Relaxed crystal structures

LaAlTeO6 (P-6c2), relaxed in r2SCAN:
{"group": "P-6c2", "cell": {"a": 5.056, "c": 10.518}, "sites": [["La", "2b", 0, 0, 0.25], ["Al", "2c", "1/3", "2/3", 0], ["Te", "2e", "2/3", "1/3", 0], ["O", "12l", 0.3744, -0.0019, 0.1018]]}

BiAlTeO6 (P-6c2), relaxed in r2SCAN:
{"group": "P-6c2", "cell": {"a": 5.05, "c": 10.193}, "sites": [["Bi", "2b", 0, 0, 0.25], ["Al", "2c", "1/3", "2/3", 0], ["Te", "2e", "2/3", "1/3", 0], ["O", "12l", 0.3706, -0.0026, 0.1039]]}

LaSbSiO6 (P-6c2), relaxed in r2SCAN:
{"group": "P-6c2", "cell": {"a": 5.006, "c": 10.467}, "sites": [["La", "2b", 0, 0, 0.25], ["Si", "2c", "1/3", "2/3", 0], ["Sb", "2e", "2/3", "1/3", 0], ["O", "12l", 0.3635, -0.0259, 0.1]]}

LaSbSiO6 (P6322), relaxed in r2SCAN:
{"group": "P6_322", "cell": {"a": 5.008, "c": 10.454}, "sites": [["La", "2a", 0, 0, 0], ["Si", "2c", "1/3", "2/3", 0.25], ["Sb", "2d", "2/3", "1/3", 0.25], ["O", "12i", 0.3636, -0.0261, 0.15]]}

LaSiAsO6 (P-6c2), relaxed in r2SCAN:
{"group": "P-6c2", "cell": {"a": 4.806, "c": 10.478}, "sites": [["La", "2b", 0, 0, 0.25], ["Si", "2c", "1/3", "2/3", 0], ["As", "2e", "2/3", "1/3", 0], ["O", "12l", 0.3796, -0.0065, 0.097]]}
